Relaxed crystal structures

Zn2PtO4 (P4122), relaxed in r2SCAN:
{"group": "P4_122", "cell": {"a": 6.056, "c": 8.521}, "sites": [["Zn", "4a", 0, 0.2303, 0], ["Pt", "4b", 0.5, 0.2452, 0], ["Zn", "4c", 0.2526, 0.2526, 0.375], ["O", "8d", 0.9848, 0.2611, 0.2442], ["O", "8d", 0.5224, 0.2555, 0.2369]]}

Zn2PdO4 (P4122), relaxed in r2SCAN:
{"group": "P4_122", "cell": {"a": 6.029, "c": 8.444}, "sites": [["Zn", "4a", 0, 0.2356, 0], ["Pd", "4b", 0.5, 0.2483, 0], ["Zn", "4c", 0.2513, 0.2513, 0.375], ["O", "8d", 0.981, 0.2619, 0.246], ["O", "8d", 0.5198, 0.2564, 0.2372]]}

Zn2NiO4 (P4122), relaxed in r2SCAN:
{"group": "P4_122", "cell": {"a": 5.889, "c": 8.106}, "sites": [["Zn", "4a", 0, 0.2488, 0], ["Ni", "4b", 0.5, 0.2594, 0], ["Zn", "4c", 0.2495, 0.2495, 0.375], ["O", "8d", 0.9643, 0.273, 0.2536], ["O", "8d", 0.5178, 0.27, 0.2307]]}

Mg3Zn3PdO8 (R-3m), relaxed in r2SCAN:
{"group": "R-3m", "cell": {"a": 5.991, "c": 14.726}, "sites": [["Pd", "3a", 0, 0, 0], ["Mg", "9e", 0.5, 0, 0], ["Zn", "9d", 0.5, 0, 0.5], ["O", "6c", 0, 0, 0.2533], ["O", "18h", 0.1583, 0.8417, 0.0774]]}

Zn2PtO4 (Imma), relaxed in r2SCAN:
{"group": "Imma", "cell": {"a": 5.888, "b": 6.135, "c": 8.674}, "sites": [["Pt", "4a", 0, 0, 0], ["Zn", "4d", 0.25, 0.25, 0.75], ["Zn", "4e", 0, 0.25, 0.3515], ["O", "8h", 0, 0.9818, 0.233], ["O", "8i", 0.2269, 0.25, 0.0009]]}

Zn2Pt3O8 (P4332), relaxed in r2SCAN:
{"group": "P4_332", "cell": {"a": 8.485}, "sites": [["Zn", "8c", 0.0012, 0.0012, 0.0012], ["Pt", "12d", 0.125, 0.3686, 0.8814], ["O", "8c", 0.3891, 0.3891, 0.3891], ["O", "24e", 0.1347, 0.8623, 0.1248]]}

Mg2PtO4 (Imma), relaxed in r2SCAN:
{"group": "Imma", "cell": {"a": 5.927, "b": 6.124, "c": 8.507}, "sites": [["Pt", "4a", 0, 0, 0], ["Mg", "4d", 0.25, 0.25, 0.75], ["Mg", "4e", 0, 0.25, 0.3576], ["O", "8h", 0, 0.9796, 0.2383], ["O", "8i", 0.226, 0.25, 0.9976]]}

Zn2PtO4 (Cm), relaxed in r2SCAN:
{"group": "Cm", "cell": {"a": 12.107, "b": 12.095, "c": 8.566, "beta": 89.16}, "sites": [["Pt", "2a", 0.125, 0, 0.125], ["Pt", "4b", 0.002, 0.1263, 0.8722], ["Pt", "2a", 0.3769, 0, 0.1235], ["Pt", "4b", 0.3774, 0.2484, 0.6214], ["Pt", "4b", 0.2518, 0.3737, 0.369], ["Zn", "2a", 0.8681, 0, 0.1154], ["Zn", "2a", 0.6286, 0, 0.1075], ["Zn", "4b", 0.5123, 0.1176, 0.8678], ["Zn", "4b", 0.1271, 0.2528, 0.6223], ["Zn", "4b", 0.2475, 0.1202, 0.3819], ["Zn", "2a", 0.496, 0, 0.4938], ["Zn", "2a", -0.0049, 0, 0.4959], ["Zn", "4b", 0.2468, 0.2483, -0.0016], ["Zn", "2a", 0.755, 0, 0.7417], ["Zn", "2a", 0.2689, 0, 0.7449], ["Zn", "4b", 0.507, 0.2416, 0.2472], ["O", "2a", 0.8902, 0, 0.8761], ["O", "2a", 0.1161, 0, 0.8841], ["O", "4b", 0.0045, 0.1163, 0.1089], ["O", "2a", 0.3876, 0, 0.8894], ["O", "2a", 0.6294, 0, 0.8734], ["O", "4b", 0.4971, 0.1132, 0.1142], ["O", "4b", 0.1387, 0.2523, 0.378], ["O", "4b", 0.3683, 0.2533, 0.3847], ["O", "4b", 0.2562, 0.135, 0.619], ["O", "4b", 0.2569, 0.366, 0.6067], ["O", "2a", 0.1259, 0, 0.3586], ["O", "2a", 0.367, 0, 0.3587], ["O", "4b", 0.2497, 0.1113, 0.1307], ["O", "2a", 0.6413, 0, 0.3631], ["O", "2a", 0.8639, 0, 0.3616], ["O", "4b", 0.752, 0.1215, 0.1349], ["O", "4b", 0.3866, 0.2546, 0.8577], ["O", "4b", 0.616, 0.254, 0.8658], ["O", "4b", 0.4975, 0.1344, 0.6272], ["O", "4b", 0.4986, 0.3665, 0.6351]]}

Zn2PtO4 (P1), relaxed in r2SCAN:
{"group": "P1", "cell": {"a": 8.554, "b": 8.541, "c": 8.59, "alpha": 89.45, "beta": 89.43, "gamma": 91.24}, "sites": [["Pt", "1a", 0.125, 0.125, 0.125], ["Pt", "1a", 0.1235, 0.8755, 0.8725], ["Pt", "1a", 0.8737, 0.1272, 0.8739], ["Pt", "1a", 0.3752, 0.6274, 0.8717], ["Pt", "1a", 0.1259, 0.3766, 0.3744], ["Pt", "1a", 0.8755, 0.6273, 0.3728], ["Pt", "1a", 0.6245, 0.1281, 0.6229], ["Pt", "1a", 0.6238, 0.877, 0.3711], ["Zn", "1a", 0.8659, 0.8673, 0.1168], ["Zn", "1a", 0.3905, 0.3748, 0.1264], ["Zn", "1a", 0.6264, 0.6186, 0.1174], ["Zn", "1a", 0.6267, 0.3837, 0.8783], ["Zn", "1a", 0.1269, 0.6258, 0.6227], ["Zn", "1a", 0.8737, 0.3897, 0.6345], ["Zn", "1a", 0.3664, 0.8755, 0.6121], ["Zn", "1a", 0.3775, 0.1294, 0.3717], ["Zn", "1a", 0.4945, 0.4963, 0.5099], ["Zn", "1a", -0.0067, -0.0029, 0.5091], ["Zn", "1a", 0.4932, -0.004, 0.0091], ["Zn", "1a", -0.0024, 0.4953, 0.01], ["Zn", "1a", 0.7449, 0.7508, 0.7356], ["Zn", "1a", 0.2691, 0.2706, 0.7295], ["Zn", "1a", 0.7524, 0.2603, 0.2407], ["Zn", "1a", 0.2623, 0.7507, 0.2362], ["O", "1a", 0.8858, 0.8877, 0.8749], ["O", "1a", 0.1134, 0.1155, 0.8864], ["O", "1a", 0.8871, 0.1171, 0.1099], ["O", "1a", 0.1165, 0.8881, 0.1102], ["O", "1a", 0.3811, 0.3932, 0.8801], ["O", "1a", 0.61, 0.6263, 0.8748], ["O", "1a", 0.3825, 0.6167, 0.1058], ["O", "1a", 0.6222, 0.3808, 0.1144], ["O", "1a", 0.8882, 0.3906, 0.3804], ["O", "1a", 0.1134, 0.6138, 0.3751], ["O", "1a", 0.8837, 0.6253, 0.6081], ["O", "1a", 0.1155, 0.3823, 0.6076], ["O", "1a", 0.3886, 0.8837, 0.3742], ["O", "1a", 0.6235, 0.1152, 0.3862], ["O", "1a", 0.3903, 0.1183, 0.6147], ["O", "1a", 0.6161, 0.8909, 0.6075], ["O", "1a", 0.3603, 0.3707, 0.3691], ["O", "1a", 0.1258, 0.1378, 0.3605], ["O", "1a", 0.3588, 0.1329, 0.1305], ["O", "1a", 0.1341, 0.3605, 0.1384], ["O", "1a", 0.8631, 0.8651, 0.3671], ["O", "1a", 0.6386, 0.6406, 0.3694], ["O", "1a", 0.8706, 0.6323, 0.1373], ["O", "1a", 0.6307, 0.8695, 0.1374], ["O", "1a", 0.3595, 0.8659, 0.8667], ["O", "1a", 0.1352, 0.64, 0.8702], ["O", "1a", 0.367, 0.6361, 0.6362], ["O", "1a", 0.1291, 0.8724, 0.6384], ["O", "1a", 0.8729, 0.3621, 0.8708], ["O", "1a", 0.6382, 0.1287, 0.859], ["O", "1a", 0.8621, 0.1354, 0.6384], ["O", "1a", 0.6339, 0.3624, 0.6325]]}
